Relaxed structures from a DFT study of Cl substituting for Si at the (114)[1-10] symmetric tilt grain boundary in C11b WSi2

They can include metastable forms and reference structures, such as a clean host or a free molecule. Learned potentials proposed many of the starting structures, and made any amorphous part.

A periodic cell (ClSi95W48), relaxed in r2SCAN with the first 24 atoms held:
144
Lattice="6.8128 -5.9878 0 6.8128 5.9878 0 0 0 24.0096" pbc="T T T"
Si 7.663 -3.423 0.211
Si 5.392 2.565 0.211
Si 9.934 2.565 0.211
W 2.41 -1.005 0.593
W 6.952 -1.005 0.593
W 11.494 -1.005 0.593
Si 2.732 1.498 1.086
Si 7.274 1.498 1.086
Si 11.815 1.498 1.086
Si 4.811 -1.777 1.706
Si 9.353 -1.777 1.706
Si 7.082 4.211 1.706
Si 1.899 0.114 22.129
Si 6.441 0.114 22.129
Si 10.982 0.114 22.129
Si 6.487 -2.533 22.416
Si 4.215 3.455 22.416
Si 8.757 3.455 22.416
W 6.388 -5.093 22.952
W 4.117 0.895 22.952
W 8.659 0.895 22.952
Si 4.546 -1.522 23.356
Si 9.088 -1.522 23.356
Si 6.817 4.466 23.356
W 7.194 -5.235 2.107
W 4.923 0.753 2.107
W 9.466 0.753 2.107
Si 7.096 -2.677 2.586
Si 4.825 3.311 2.587
Si 9.366 3.311 2.587
Si 2.604 -0.092 3.067
Si 7.147 -0.091 3.065
Si 11.689 -0.093 3.066
W 4.854 -3.516 3.561
W 9.395 -3.515 3.562
W 7.126 2.475 3.562
Si 4.863 -0.926 4.085
Si 9.405 -0.926 4.09
Si 7.134 5.062 4.093
Si 7.124 -4.363 4.536
Si 4.853 1.627 4.534
Si 9.396 1.625 4.536
W 2.59 -1.793 5.049
W 7.13 -1.792 5.042
W 4.861 4.195 5.049
Si 2.578 0.774 5.548
Si 7.125 0.774 5.543
Si 11.665 0.768 5.546
Si 4.851 -2.645 6.013
Si 9.392 -2.639 6.024
Si 7.123 3.352 6.028
W 0.306 -0.063 6.522
W 4.848 -0.066 6.504
W 9.395 -0.065 6.516
Si 7.115 -3.479 7.035
Si 4.847 2.515 7.038
Si 9.39 2.508 7.039
Si 2.566 -0.898 7.517
Si 7.117 -0.906 7.498
Si 11.658 -0.907 7.522
W 7.119 1.649 8.005
W 11.654 1.642 8.006
W 2.56 1.656 8.004
Si 4.825 -1.753 8.455
Si 9.373 -1.747 8.5
Si 7.104 4.252 8.513
Si 4.836 0.814 8.922
Si 7.11 -5.186 8.975
Si 9.404 0.793 8.956
W 7.077 -2.608 9.457
W 4.816 3.36 9.473
W 9.353 3.368 9.486
Si 7.141 -0.091 9.996
Si 2.549 -0.077 10.074
Si 11.663 -0.105 10.092
Si 4.85 -3.462 10.367
Si 9.35 -3.428 10.398
Si 7.108 2.565 10.389
W 4.845 -0.855 10.812
W 9.422 -0.876 10.94
W 7.154 5.154 10.963
Si 9.057 1.521 11.339
Si 4.533 1.581 11.341
Si 6.86 -4.345 11.385
Si 3.547 -2.61 12.114
Si 6.006 3.393 12.267
Si 8.426 -2.557 12.369
W 6.779 0.965 12.499
W 2.203 0.994 12.579
W 11.287 1.006 12.553
Cl 6.057 -1.356 12.689
Si 1.815 -1.5 13.123
Si 10.939 -1.498 13.071
Si 4.341 1.691 13.737
Si 8.865 1.76 13.728
Si 6.578 -4.27 13.78
W 6.453 5.209 14.142
W 4.163 -0.83 14.194
W 8.803 -0.732 14.166
Si 4.319 -3.317 14.588
Si 8.802 -3.316 14.639
Si 6.564 2.624 14.606
Si 6.518 0.027 15.139
Si 1.957 0.086 15.104
Si 11.03 0.067 15.098
W 4.261 3.476 15.588
W 8.783 3.504 15.578
W 6.529 -2.525 15.687
Si 6.499 -5.087 16.144
Si 4.227 0.891 16.127
Si 8.782 0.923 16.125
Si 4.244 -1.652 16.599
Si 8.793 -1.638 16.589
Si 6.51 4.34 16.571
W 8.777 -4.212 17.089
W 6.502 1.774 17.072
W 11.036 1.782 17.079
Si 1.954 -0.782 17.588
Si 6.499 -0.783 17.598
Si 11.044 -0.782 17.577
Si 6.501 -3.344 18.063
Si 4.225 2.634 18.056
Si 8.768 2.635 18.057
W 4.217 0.064 18.558
W 8.769 0.068 18.557
W 13.304 0.059 18.553
Si 4.218 -2.509 19.08
Si 8.76 -2.508 19.08
Si 6.488 3.478 19.075
Si 1.947 0.908 19.56
Si 6.491 0.907 19.558
Si 11.033 0.909 19.556
W 1.938 -1.642 20.041
W 11.027 -1.642 20.04
W 6.482 -1.644 20.051
Si 6.493 -4.235 20.532
Si 4.224 1.755 20.53
Si 8.766 1.755 20.529
Si 4.188 -0.775 20.992
Si 8.732 -0.774 20.99
Si 6.46 5.211 20.991
W 4.242 -3.354 21.51
W 8.784 -3.354 21.51
W 6.513 2.635 21.509

A periodic cell (ClSi95W48), relaxed in r2SCAN with the first 24 atoms held:
144
Lattice="6.8128 -5.9878 0 6.8128 5.9878 0 0 0 24.0096" pbc="T T T"
Si 7.663 -3.423 0.211
Si 5.392 2.565 0.211
Si 9.934 2.565 0.211
W 2.41 -1.005 0.593
W 6.952 -1.005 0.593
W 11.494 -1.005 0.593
Si 2.732 1.498 1.086
Si 7.274 1.498 1.086
Si 11.815 1.498 1.086
Si 4.811 -1.777 1.706
Si 9.353 -1.777 1.706
Si 7.082 4.211 1.706
Si 1.899 0.114 22.129
Si 6.441 0.114 22.129
Si 10.982 0.114 22.129
Si 6.487 -2.533 22.416
Si 4.215 3.455 22.416
Si 8.757 3.455 22.416
W 6.388 -5.093 22.952
W 4.117 0.895 22.952
W 8.659 0.895 22.952
Si 4.546 -1.522 23.356
Si 9.088 -1.522 23.356
Si 6.817 4.466 23.356
W 7.208 -5.244 2.103
W 4.937 0.745 2.105
W 9.479 0.745 2.105
Si 7.107 -2.687 2.584
Si 4.837 3.3 2.587
Si 9.379 3.3 2.588
Si 2.621 -0.107 3.065
Si 7.163 -0.105 3.065
Si 11.706 -0.105 3.067
W 4.874 -3.532 3.557
W 9.416 -3.532 3.555
W 7.145 2.457 3.559
Si 4.888 -0.946 4.092
Si 9.432 -0.946 4.088
Si 7.16 5.04 4.09
Si 7.15 -4.387 4.531
Si 4.88 1.603 4.537
Si 9.421 1.604 4.536
W 2.619 -1.818 5.048
W 7.163 -1.82 5.037
W 4.893 4.169 5.047
Si 2.615 0.737 5.539
Si 7.158 0.743 5.547
Si 11.7 0.744 5.548
Si 4.888 -2.673 6.024
Si 9.433 -2.676 6.014
Si 7.16 3.314 6.029
W 0.348 -0.103 6.511
W 4.888 -0.097 6.514
W 9.432 -0.1 6.507
Si 7.158 -3.52 7.018
Si 4.89 2.47 7.041
Si 9.433 2.47 7.042
Si 2.616 -0.946 7.529
Si 7.154 -0.945 7.509
Si 11.703 -0.942 7.524
W 2.633 1.594 7.991
W 7.164 1.604 8.014
W 11.706 1.608 8.004
Si 4.866 -1.792 8.492
Si 9.415 -1.796 8.46
Si 7.143 4.192 8.503
Si 7.181 -5.254 8.948
Si 4.92 0.748 8.969
Si 9.461 0.747 8.954
W 7.124 -2.7 9.389
W 4.845 3.32 9.475
W 9.398 3.319 9.472
Si 2.666 -0.153 10.123
Si 7.214 -0.168 10.087
Si 11.734 -0.125 10.108
Si 9.339 -3.511 10.323
Si 4.882 -3.476 10.407
Si 7.142 2.501 10.401
W 5.023 -0.947 10.947
W 9.514 -0.948 10.855
W 7.261 5.059 10.933
Si 6.788 -4.518 11.329
Si 4.485 1.484 11.342
Si 9.062 1.462 11.332
Si 3.694 -2.566 12.225
Si 5.956 3.411 12.191
Cl 8.478 -2.301 12.426
W 6.619 1.02 12.632
W 11.137 1.003 12.645
W 2.046 1.049 12.658
Si 1.82 -1.469 13.079
Si 6.308 -1.459 13.125
Si 10.993 -1.461 13.152
Si 6.517 -4.212 13.68
Si 4.247 1.798 13.705
Si 8.788 1.768 13.723
W 4.122 -0.725 14.127
W 6.428 5.26 14.135
W 8.723 -0.72 14.22
Si 4.222 -3.294 14.609
Si 6.503 2.695 14.608
Si 8.76 -3.373 14.762
Si 1.906 0.087 15.118
Si 6.464 0.123 15.096
Si 11.001 0.124 15.118
W 6.475 -2.446 15.558
W 4.189 3.53 15.594
W 8.74 3.539 15.587
Si 6.456 -5.033 16.114
Si 4.192 0.952 16.118
Si 8.733 0.971 16.135
Si 4.194 -1.602 16.561
Si 8.74 -1.592 16.597
Si 6.47 4.386 16.567
W 8.727 -4.18 17.115
W 6.456 1.819 17.081
W 11.014 1.824 17.085
Si 1.922 -0.754 17.587
Si 6.461 -0.748 17.582
Si 11.011 -0.746 17.589
Si 6.464 -3.325 18.068
Si 4.194 2.663 18.068
Si 8.736 2.667 18.059
W 4.193 0.088 18.545
W 13.276 0.09 18.55
W 8.734 0.09 18.555
Si 4.192 -2.483 19.076
Si 8.735 -2.485 19.09
Si 6.464 3.505 19.076
Si 1.925 0.918 19.573
Si 6.468 0.93 19.556
Si 11.009 0.931 19.558
W 1.922 -1.625 20.042
W 6.463 -1.622 20.039
W 11.004 -1.624 20.042
Si 6.477 -4.218 20.53
Si 4.209 1.769 20.531
Si 8.75 1.769 20.531
Si 4.177 -0.764 20.989
Si 8.718 -0.762 20.992
Si 6.448 5.225 20.99
W 4.232 -3.344 21.508
W 8.773 -3.346 21.513
W 6.502 2.644 21.507

A periodic cell (ClSi95W48), relaxed in r2SCAN with the first 24 atoms held:
144
Lattice="6.8128 -5.9878 0 6.8128 5.9878 0 0 0 24.0096" pbc="T T T"
Si 7.663 -3.423 0.211
Si 5.392 2.565 0.211
Si 9.934 2.565 0.211
W 2.41 -1.005 0.593
W 6.952 -1.005 0.593
W 11.494 -1.005 0.593
Si 2.732 1.498 1.086
Si 7.274 1.498 1.086
Si 11.815 1.498 1.086
Si 4.811 -1.777 1.706
Si 9.353 -1.777 1.706
Si 7.082 4.211 1.706
Si 1.899 0.114 22.129
Si 6.441 0.114 22.129
Si 10.982 0.114 22.129
Si 6.487 -2.533 22.416
Si 4.215 3.455 22.416
Si 8.757 3.455 22.416
W 6.388 -5.093 22.952
W 4.117 0.895 22.952
W 8.659 0.895 22.952
Si 4.546 -1.522 23.356
Si 9.088 -1.522 23.356
Si 6.817 4.466 23.356
W 7.211 -5.238 2.11
W 4.94 0.75 2.113
W 9.482 0.75 2.112
Si 7.11 -2.68 2.591
Si 4.84 3.307 2.59
Si 9.382 3.305 2.591
Si 2.626 -0.1 3.068
Si 7.168 -0.098 3.071
Si 11.71 -0.096 3.071
W 4.879 -3.52 3.568
W 9.421 -3.523 3.561
W 7.149 2.465 3.565
Si 4.893 -0.937 4.097
Si 9.437 -0.933 4.096
Si 7.166 5.05 4.091
Si 7.156 -4.371 4.54
Si 4.886 1.615 4.543
Si 9.427 1.616 4.545
W 2.627 -1.807 5.055
W 7.167 -1.804 5.056
W 4.9 4.186 5.052
Si 2.624 0.756 5.543
Si 7.163 0.76 5.56
Si 11.708 0.761 5.561
Si 4.894 -2.655 6.041
Si 9.44 -2.652 6.024
Si 7.167 3.331 6.033
W 0.359 -0.083 6.515
W 4.896 -0.086 6.532
W 9.44 -0.076 6.524
Si 7.169 -3.491 7.043
Si 4.902 2.495 7.039
Si 9.44 2.485 7.06
Si 2.628 -0.933 7.516
Si 7.168 -0.916 7.534
Si 11.712 -0.908 7.532
W 2.635 1.627 7.983
W 7.17 1.626 8.026
W 11.72 1.637 8.044
Si 4.88 -1.778 8.534
Si 9.438 -1.759 8.491
Si 7.163 4.219 8.504
Si 7.186 -5.239 8.92
Si 4.914 0.779 8.962
Si 9.47 0.764 8.982
W 7.151 -2.643 9.483
W 9.408 3.334 9.505
W 4.878 3.361 9.451
Si 2.652 -0.114 10.016
Si 7.182 -0.126 10.134
Si 11.763 -0.097 10.174
Si 9.469 -3.456 10.361
Si 7.124 2.555 10.408
Si 4.94 -3.496 10.464
W 9.53 -0.918 10.931
W 7.267 5.098 10.933
W 4.921 -0.875 10.971
Si 7.152 -4.439 11.222
Si 9.009 1.471 11.336
Si 4.646 1.601 11.306
Si 3.582 -2.588 12.146
Si 8.35 -2.604 12.262
Si 6.024 3.473 12.278
W 2.435 0.95 12.43
W 6.659 1.05 12.632
W 10.987 0.988 12.722
Si 6.396 -1.422 13.02
Si 1.807 -1.452 13.114
Si 10.887 -1.524 13.068
Cl 6.261 -4.248 13.595
Si 4.379 1.793 13.7
Si 8.767 1.781 13.724
W 4.181 -0.771 14.114
W 8.694 -0.766 14.109
W 6.385 5.247 14.151
Si 8.874 -3.337 14.59
Si 6.526 2.7 14.623
Si 4.076 -3.272 14.669
Si 1.91 0.116 15.037
Si 6.465 0.077 15.093
Si 10.966 0.085 15.127
W 6.446 -2.473 15.582
W 4.212 3.515 15.583
W 8.72 3.543 15.609
Si 4.195 0.928 16.102
Si 8.721 0.937 16.12
Si 6.444 -5.089 16.184
Si 8.713 -1.628 16.544
Si 4.203 -1.615 16.579
Si 6.459 4.365 16.583
W 8.721 -4.186 17.042
W 6.461 1.801 17.075
W 10.995 1.805 17.082
Si 1.919 -0.752 17.571
Si 6.463 -0.775 17.559
Si 10.994 -0.768 17.587
Si 6.458 -3.327 18.047
Si 4.194 2.651 18.05
Si 8.727 2.656 18.064
W 4.188 0.084 18.533
W 8.732 0.076 18.537
W 13.27 0.079 18.555
Si 4.187 -2.491 19.078
Si 8.733 -2.494 19.065
Si 6.461 3.492 19.078
Si 1.922 0.919 19.551
Si 6.466 0.916 19.552
Si 11.004 0.918 19.562
W 1.919 -1.629 20.037
W 6.46 -1.631 20.032
W 11.001 -1.633 20.036
Si 6.478 -4.224 20.529
Si 4.209 1.762 20.527
Si 8.746 1.761 20.529
Si 4.177 -0.767 20.985
Si 8.715 -0.77 20.986
Si 6.445 5.215 20.996
W 4.23 -3.349 21.504
W 8.772 -3.348 21.497
W 6.501 2.638 21.505

A periodic cell (ClSi95W48), relaxed in r2SCAN with the first 24 atoms held:
144
Lattice="6.8128 -5.9878 0 6.8128 5.9878 0 0 0 24.0096" pbc="T T T"
Si 7.663 -3.423 0.211
Si 5.392 2.565 0.211
Si 9.934 2.565 0.211
W 2.41 -1.005 0.593
W 6.952 -1.005 0.593
W 11.494 -1.005 0.593
Si 2.732 1.498 1.086
Si 7.274 1.498 1.086
Si 11.815 1.498 1.086
Si 4.811 -1.777 1.706
Si 9.353 -1.777 1.706
Si 7.082 4.211 1.706
Si 1.899 0.114 22.129
Si 6.441 0.114 22.129
Si 10.982 0.114 22.129
Si 6.487 -2.533 22.416
Si 4.215 3.455 22.416
Si 8.757 3.455 22.416
W 6.388 -5.093 22.952
W 4.117 0.895 22.952
W 8.659 0.895 22.952
Si 4.546 -1.522 23.356
Si 9.088 -1.522 23.356
Si 6.817 4.466 23.356
W 7.202 -5.235 2.108
W 4.93 0.752 2.108
W 9.473 0.752 2.108
Si 7.103 -2.677 2.591
Si 4.832 3.311 2.592
Si 9.373 3.311 2.591
Si 2.614 -0.093 3.071
Si 7.156 -0.094 3.07
Si 11.698 -0.093 3.071
W 4.867 -3.516 3.566
W 9.405 -3.516 3.565
W 7.137 2.47 3.556
Si 4.875 -0.928 4.095
Si 9.422 -0.928 4.095
Si 7.148 5.055 4.095
Si 7.139 -4.367 4.54
Si 4.868 1.624 4.541
Si 9.411 1.624 4.54
W 2.609 -1.796 5.048
W 7.148 -1.794 5.056
W 4.874 4.193 5.05
Si 7.143 0.775 5.548
Si 2.599 0.767 5.554
Si 11.686 0.766 5.557
Si 4.873 -2.646 6.035
Si 9.413 -2.644 6.036
Si 7.143 3.336 6.036
W 0.33 -0.068 6.523
W 4.866 -0.071 6.518
W 9.422 -0.072 6.519
Si 7.14 -3.491 7.04
Si 4.871 2.51 7.046
Si 9.414 2.507 7.044
Si 2.601 -0.916 7.524
Si 7.143 -0.893 7.519
Si 11.677 -0.916 7.535
W 2.599 1.636 8.026
W 11.682 1.629 8.032
W 7.14 1.695 7.958
Si 4.859 -1.755 8.505
Si 9.4 -1.76 8.508
Si 7.134 4.224 8.5
Si 7.155 -5.24 8.967
Si 4.888 0.787 8.957
Si 9.412 0.781 8.96
W 7.104 -2.679 9.454
W 4.817 3.362 9.498
W 9.407 3.369 9.485
Si 2.621 -0.113 10.08
Si 11.732 -0.116 10.117
Si 4.849 -3.482 10.423
Si 9.387 -3.475 10.425
Si 7.156 2.528 10.386
Cl 7.169 -0.458 10.496
W 7.231 5.079 10.934
W 4.897 -0.915 10.972
W 9.516 -0.915 10.992
Si 4.571 1.542 11.345
Si 9.138 1.567 11.34
Si 6.85 -4.457 11.354
Si 5.997 3.405 12.226
Si 3.717 -2.592 12.274
Si 8.356 -2.608 12.365
W 2.196 0.956 12.572
W 11.248 0.979 12.603
W 6.644 0.996 12.663
Si 1.803 -1.543 13.089
Si 10.915 -1.522 13.094
Si 6.373 -1.573 13.154
Si 6.553 -4.23 13.714
Si 4.316 1.739 13.722
Si 8.818 1.745 13.719
W 4.16 -0.784 14.146
W 6.429 5.215 14.126
W 8.721 -0.771 14.161
Si 8.822 -3.351 14.646
Si 4.256 -3.339 14.621
Si 6.533 2.662 14.62
Si 1.933 0.067 15.082
Si 6.481 0.079 15.107
Si 11.017 0.072 15.093
W 6.497 -2.491 15.586
W 4.223 3.501 15.587
W 8.765 3.502 15.588
Si 6.479 -5.074 16.117
Si 4.209 0.913 16.121
Si 8.751 0.921 16.124
Si 4.216 -1.636 16.573
Si 8.763 -1.636 16.577
Si 6.49 4.352 16.567
W 8.746 -4.205 17.076
W 6.476 1.787 17.083
W 11.022 1.787 17.076
Si 1.938 -0.777 17.578
Si 6.48 -0.776 17.584
Si 11.024 -0.775 17.579
Si 6.479 -3.352 18.064
Si 4.209 2.64 18.057
Si 8.749 2.641 18.058
W 4.205 0.066 18.545
W 8.748 0.067 18.546
W 13.29 0.068 18.544
Si 4.203 -2.504 19.074
Si 8.747 -2.505 19.075
Si 6.475 3.484 19.073
Si 1.936 0.908 19.556
Si 6.478 0.911 19.556
Si 11.02 0.91 19.556
W 1.93 -1.639 20.038
W 6.472 -1.64 20.038
W 11.013 -1.639 20.038
Si 6.486 -4.231 20.529
Si 4.215 1.757 20.528
Si 8.757 1.757 20.528
Si 4.182 -0.774 20.989
Si 8.724 -0.774 20.989
Si 6.453 5.214 20.988
W 4.236 -3.352 21.505
W 8.778 -3.353 21.506
W 6.507 2.636 21.505

A periodic cell (ClSi95W48), relaxed in r2SCAN with the first 24 atoms held:
144
Lattice="6.8128 -5.9878 0 6.8128 5.9878 0 0 0 24.0096" pbc="T T T"
Si 7.663 -3.423 0.211
Si 5.392 2.565 0.211
Si 9.934 2.565 0.211
W 2.41 -1.005 0.593
W 6.952 -1.005 0.593
W 11.494 -1.005 0.593
Si 2.732 1.498 1.086
Si 7.274 1.498 1.086
Si 11.815 1.498 1.086
Si 4.811 -1.777 1.706
Si 9.353 -1.777 1.706
Si 7.082 4.211 1.706
Si 1.899 0.114 22.129
Si 6.441 0.114 22.129
Si 10.982 0.114 22.129
Si 6.487 -2.533 22.416
Si 4.215 3.455 22.416
Si 8.757 3.455 22.416
W 6.388 -5.093 22.952
W 4.117 0.895 22.952
W 8.659 0.895 22.952
Si 4.546 -1.522 23.356
Si 9.088 -1.522 23.356
Si 6.817 4.466 23.356
W 7.21 -5.243 2.105
W 4.939 0.745 2.11
W 9.481 0.746 2.11
Si 7.109 -2.686 2.588
Si 4.838 3.301 2.589
Si 9.38 3.301 2.589
Si 2.625 -0.104 3.068
Si 7.166 -0.105 3.069
Si 11.707 -0.104 3.068
W 4.875 -3.53 3.564
W 9.419 -3.53 3.563
W 7.146 2.457 3.561
Si 4.893 -0.945 4.096
Si 9.433 -0.944 4.094
Si 7.162 5.035 4.08
Si 7.153 -4.384 4.53
Si 4.883 1.604 4.541
Si 9.423 1.605 4.541
W 7.168 -1.817 5.048
W 2.625 -1.819 5.053
W 4.893 4.17 5.052
Si 11.703 0.745 5.549
Si 2.621 0.745 5.551
Si 7.16 0.743 5.555
Si 4.892 -2.671 6.032
Si 9.438 -2.671 6.027
Si 7.162 3.312 6.026
W 0.353 -0.107 6.487
W 4.89 -0.096 6.523
W 9.437 -0.093 6.522
Si 7.169 -3.509 7.025
Si 4.897 2.471 7.047
Si 9.434 2.473 7.05
Si 2.628 -0.943 7.529
Si 7.163 -0.941 7.534
Si 11.701 -0.938 7.532
W 2.625 1.605 8.029
W 7.168 1.613 8.022
W 11.723 1.603 8.02
Si 4.892 -1.801 8.512
Si 9.416 -1.784 8.489
Si 7.148 4.181 8.489
Si 7.187 -5.303 8.843
Si 4.926 0.735 8.969
Si 9.455 0.745 8.967
W 7.154 -2.673 9.411
W 4.857 3.32 9.472
W 9.391 3.319 9.488
Si 2.694 -0.151 10.12
Si 7.209 -0.157 10.128
Si 11.722 -0.123 10.16
Si 4.807 -3.529 10.433
Si 9.48 -3.413 10.41
Si 7.124 2.52 10.417
W 5.01 -0.969 10.936
W 9.521 -0.923 10.934
W 7.239 5.099 10.89
Cl 7.082 -4.468 11.192
Si 4.537 1.453 11.329
Si 9.025 1.49 11.339
Si 3.662 -2.579 12.234
Si 5.974 3.451 12.207
Si 8.445 -2.502 12.418
W 2.069 1.036 12.634
W 6.591 1.023 12.644
W 11.003 0.985 12.718
Si 1.8 -1.511 13.096
Si 6.404 -1.537 13.077
Si 10.901 -1.498 13.12
Si 6.438 -4.179 13.685
Si 4.243 1.795 13.703
Si 8.765 1.812 13.71
W 4.163 -0.73 14.106
W 6.423 5.259 14.109
W 8.695 -0.723 14.154
Si 4.201 -3.295 14.635
Si 6.492 2.703 14.621
Si 8.752 -3.313 14.681
Si 1.919 0.107 15.085
Si 6.452 0.108 15.094
Si 11.005 0.119 15.124
W 6.459 -2.453 15.594
W 4.201 3.534 15.595
W 8.73 3.544 15.601
Si 6.46 -5.019 16.1
Si 4.193 0.95 16.111
Si 8.726 0.966 16.126
Si 4.191 -1.601 16.561
Si 8.736 -1.602 16.58
Si 6.466 4.391 16.561
W 8.732 -4.175 17.091
W 6.456 1.815 17.084
W 10.998 1.816 17.101
Si 1.918 -0.746 17.577
Si 6.46 -0.749 17.58
Si 11.005 -0.749 17.585
Si 6.461 -3.325 18.063
Si 4.192 2.664 18.061
Si 8.73 2.668 18.061
W 4.19 0.09 18.545
W 8.732 0.089 18.549
W 13.275 0.092 18.544
Si 4.191 -2.482 19.076
Si 8.733 -2.485 19.078
Si 6.461 3.505 19.072
Si 1.925 0.926 19.56
Si 6.465 0.929 19.555
Si 11.008 0.929 19.56
W 1.918 -1.623 20.043
W 6.462 -1.623 20.043
W 11.003 -1.624 20.044
Si 6.477 -4.219 20.528
Si 4.207 1.768 20.527
Si 8.748 1.769 20.529
Si 4.176 -0.764 20.987
Si 8.717 -0.764 20.989
Si 6.446 5.225 20.987
W 4.23 -3.345 21.511
W 8.773 -3.345 21.511
W 6.501 2.644 21.509

A periodic cell (ClSi95W48), relaxed in r2SCAN with the first 24 atoms held:
144
Lattice="6.8128 -5.9878 0 6.8128 5.9878 0 0 0 24.0096" pbc="T T T"
Si 7.663 -3.423 0.211
Si 5.392 2.565 0.211
Si 9.934 2.565 0.211
W 2.41 -1.005 0.593
W 6.952 -1.005 0.593
W 11.494 -1.005 0.593
Si 2.732 1.498 1.086
Si 7.274 1.498 1.086
Si 11.815 1.498 1.086
Si 4.811 -1.777 1.706
Si 9.353 -1.777 1.706
Si 7.082 4.211 1.706
Si 1.899 0.114 22.129
Si 6.441 0.114 22.129
Si 10.982 0.114 22.129
Si 6.487 -2.533 22.416
Si 4.215 3.455 22.416
Si 8.757 3.455 22.416
W 6.388 -5.093 22.952
W 4.117 0.895 22.952
W 8.659 0.895 22.952
Si 4.546 -1.522 23.356
Si 9.088 -1.522 23.356
Si 6.817 4.466 23.356
W 7.227 -5.241 2.095
W 4.954 0.745 2.094
W 9.495 0.748 2.098
Si 7.121 -2.686 2.583
Si 4.849 3.302 2.576
Si 9.392 3.301 2.583
Si 2.642 -0.106 3.063
Si 7.182 -0.107 3.063
Si 11.726 -0.104 3.058
W 4.895 -3.53 3.549
W 9.439 -3.536 3.539
W 7.169 2.455 3.547
Si 4.917 -0.946 4.086
Si 9.454 -0.947 4.081
Si 7.194 5.046 4.084
Si 7.183 -4.383 4.53
Si 4.91 1.599 4.518
Si 9.448 1.603 4.532
W 2.657 -1.82 5.037
W 7.189 -1.817 5.032
W 4.928 4.172 5.005
Si 7.189 0.742 5.54
Si 11.737 0.745 5.534
Si 2.654 0.761 5.551
Si 4.927 -2.677 6.019
Si 9.473 -2.673 6.007
Si 7.203 3.322 6.013
W 0.397 -0.088 6.497
W 4.936 -0.109 6.505
W 9.463 -0.108 6.502
Si 7.212 -3.518 7.026
Si 4.934 2.469 6.965
Si 9.476 2.459 7.034
Si 2.677 -0.958 7.501
Si 7.198 -0.944 7.524
Si 11.753 -0.92 7.464
W 2.693 1.579 7.923
W 7.224 1.595 7.996
W 11.746 1.602 8.006
Si 9.412 -1.865 8.469
Si 4.937 -1.816 8.479
Si 7.222 4.221 8.478
Si 9.506 0.701 8.937
Si 7.306 -5.212 8.967
Si 4.949 0.763 8.96
W 4.985 3.401 9.269
W 7.134 -2.683 9.468
W 9.419 3.303 9.486
Si 2.687 -0.166 10.037
Si 7.259 -0.135 10.112
Si 11.814 -0.122 10.114
Si 4.879 -3.54 10.404
Si 7.069 2.489 10.4
W 5.108 -1.044 10.918
W 9.605 -1.011 10.886
Cl 3.574 2.7 10.854
W 7.312 5.025 10.949
Si 6.793 -4.574 11.317
Si 8.995 1.394 11.299
Si 3.979 0.723 11.901
Si 8.083 -2.657 12.044
Si 3.602 -2.587 12.119
Si 6.088 3.439 12.352
W 6.466 1.01 12.655
W 11.037 1.016 12.677
W 1.819 0.948 12.896
Si 1.765 -1.546 13.165
Si 6.383 -1.525 13.166
Si 10.942 -1.478 13.155
Si 6.383 -4.185 13.728
Si 8.713 1.77 13.687
Si 4.146 1.88 13.813
W 4.115 -0.754 14.092
W 8.664 -0.751 14.114
W 6.374 5.252 14.181
Si 4.156 -3.29 14.616
Si 8.666 -3.286 14.661
Si 6.447 2.676 14.674
Si 6.427 0.106 15.107
Si 10.96 0.118 15.121
Si 1.872 0.096 15.193
W 6.402 -2.443 15.621
W 4.148 3.537 15.639
W 8.698 3.519 15.61
Si 6.42 -5.022 16.14
Si 4.146 0.948 16.141
Si 8.697 0.945 16.116
Si 4.153 -1.614 16.59
Si 8.69 -1.602 16.573
Si 6.428 4.383 16.596
W 8.697 -4.18 17.131
W 6.428 1.807 17.101
W 10.961 1.812 17.099
Si 1.887 -0.761 17.612
Si 6.43 -0.752 17.592
Si 10.97 -0.749 17.601
Si 6.43 -3.328 18.08
Si 4.162 2.659 18.084
Si 8.704 2.654 18.076
W 4.164 0.083 18.56
W 8.704 0.087 18.555
W 13.248 0.084 18.565
Si 4.168 -2.488 19.087
Si 8.71 -2.484 19.09
Si 6.441 3.499 19.09
Si 1.903 0.925 19.576
Si 6.446 0.923 19.569
Si 10.986 0.927 19.566
W 1.902 -1.629 20.053
W 6.443 -1.626 20.051
W 10.988 -1.626 20.052
Si 6.462 -4.221 20.537
Si 4.192 1.766 20.537
Si 8.734 1.766 20.534
Si 4.164 -0.767 20.996
Si 8.706 -0.765 20.994
Si 6.434 5.222 20.997
W 4.22 -3.347 21.516
W 8.763 -3.347 21.518
W 6.492 2.64 21.517
